Relaxed structures: Fm-3m Pt(100) on Fm-3m ScN(100)

5 cells of Pt(100) on 4 of ScN(100), with [031] along [011]; the film is strained by +2.4% and +2.4% in the plane and −4.0% along its normal. The learned potential PET-MAD placed the film on the substrate, for up to three pairs of terminations. DFT then relaxed up to 6 Å on each side of the interface, with the rest of the substrate held and the rest of the film rigid, and the same atoms of each slab alone.

The interface (N40Pt30Sc40), relaxed in r2SCAN+rVV10:
110
Lattice="6.3688 0 0 0 6.3688 0 0 0 46.08" pbc="T T F"
Sc 1.592 1.591 7.112
Sc 4.777 1.591 7.112
N 0 3.183 7.085
N 3.185 3.183 7.085
Sc 1.592 4.775 7.112
Sc 4.777 4.775 7.112
N 0 6.367 7.085
N 3.185 6.367 7.085
Sc 0.003 0 9.286
Sc 3.187 0 9.286
N 1.591 1.591 9.27
N 4.775 1.591 9.27
Sc 0.003 3.185 9.286
Sc 3.187 3.185 9.286
N 1.591 4.775 9.27
N 4.775 4.775 9.27
N 0 0 11.505
N 3.184 0 11.505
Sc 1.592 1.592 11.505
Sc 4.777 1.592 11.505
N 0 3.184 11.505
N 3.184 3.184 11.505
Sc 1.592 4.777 11.505
Sc 4.777 4.777 11.505
Sc 0 0 13.757
Sc 3.184 0 13.757
N 1.592 1.592 13.757
N 4.777 1.592 13.757
Sc 0 3.184 13.757
Sc 3.184 3.184 13.757
N 1.592 4.777 13.757
N 4.777 4.777 13.757
N 0 0 16.008
N 3.184 0 16.008
Sc 1.592 1.592 16.008
Sc 4.777 1.592 16.008
N 0 3.184 16.008
N 3.184 3.184 16.008
Sc 1.592 4.777 16.008
Sc 4.777 4.777 16.008
Sc 0 0 18.26
Sc 3.184 0 18.26
N 1.592 1.592 18.26
N 4.777 1.592 18.26
Sc 0 3.184 18.26
Sc 3.184 3.184 18.26
N 1.592 4.777 18.26
N 4.777 4.777 18.26
N 0 0 20.512
N 3.184 0 20.512
Sc 1.592 1.592 20.512
Sc 4.777 1.592 20.512
N 0 3.184 20.512
N 3.184 3.184 20.512
Sc 1.592 4.777 20.512
Sc 4.777 4.777 20.512
Sc 3.184 0 22.746
Sc 0 3.185 22.742
Sc 0 0 22.753
N 1.59 1.594 22.75
N 4.777 1.594 22.75
Sc 3.184 3.185 22.753
N 1.591 4.776 22.75
N 4.778 4.776 22.75
N 3.184 0.001 24.969
N 6.368 0.001 24.998
Sc 1.587 1.596 24.979
Sc 4.779 1.598 24.979
N 3.184 3.185 24.998
N 6.368 3.185 25
Sc 1.589 4.772 24.979
Sc 4.781 4.774 24.979
Sc 3.183 0.001 27.132
N 1.58 1.584 27.141
N 4.766 1.604 27.141
N 1.601 4.766 27.142
N 4.787 4.787 27.142
Sc 6.368 3.185 27.221
Sc 6.368 0.001 27.264
Sc 3.183 3.185 27.264
Pt 4.641 1.324 29.213
Pt 1.86 1.46 29.213
Pt 4.506 4.912 29.213
Pt 1.725 5.047 29.213
Pt 6.367 3.186 29.975
Pt 3.182 0.002 31.206
Pt 5.726 1.2 31.588
Pt 1.985 2.546 31.588
Pt 4.38 3.827 31.588
Pt 0.638 5.173 31.588
Pt 1.307 0.618 33.432
Pt 3.798 1.878 33.433
Pt 2.567 4.495 33.432
Pt 5.058 5.755 33.433
Pt 6.367 3.186 33.461
Pt 3.182 0.002 35.319
Pt 5.73 1.276 35.319
Pt 1.909 2.549 35.319
Pt 4.456 3.823 35.319
Pt 0.635 5.097 35.319
Pt 1.273 0.639 37.203
Pt 3.821 1.912 37.203
Pt 0 3.186 37.203
Pt 2.547 4.46 37.203
Pt 5.095 5.734 37.203
Pt 3.183 0.003 39.04
Pt 5.731 1.277 39.04
Pt 1.91 2.551 39.04
Pt 4.457 3.825 39.04
Pt 0.636 5.098 39.04

The strained slab of Fm-3m Pt(100) alone (Pt30), relaxed in r2SCAN+rVV10:
30
Lattice="6.3688 0 0 0 6.3688 0 0 0 22.4" pbc="T T F"
Pt 1.271 0.642 6.562
Pt 3.817 1.916 6.562
Pt 6.365 3.19 6.562
Pt 2.544 4.464 6.562
Pt 5.091 5.737 6.562
Pt 3.181 0.005 8.397
Pt 5.728 1.279 8.396
Pt 1.907 2.553 8.397
Pt 4.454 3.826 8.396
Pt 0.633 5.1 8.396
Pt 1.269 0.641 10.266
Pt 3.817 1.915 10.266
Pt 6.364 3.189 10.266
Pt 2.543 4.463 10.266
Pt 5.091 5.737 10.266
Pt 3.18 0.005 12.142
Pt 5.728 1.278 12.142
Pt 1.906 2.552 12.142
Pt 4.454 3.826 12.142
Pt 0.633 5.1 12.142
Pt 1.271 0.641 14.027
Pt 3.819 1.915 14.027
Pt 6.366 3.189 14.027
Pt 2.545 4.463 14.027
Pt 5.092 5.736 14.027
Pt 3.181 0.006 15.863
Pt 5.729 1.28 15.863
Pt 1.907 2.554 15.863
Pt 4.455 3.827 15.863
Pt 0.634 5.101 15.863
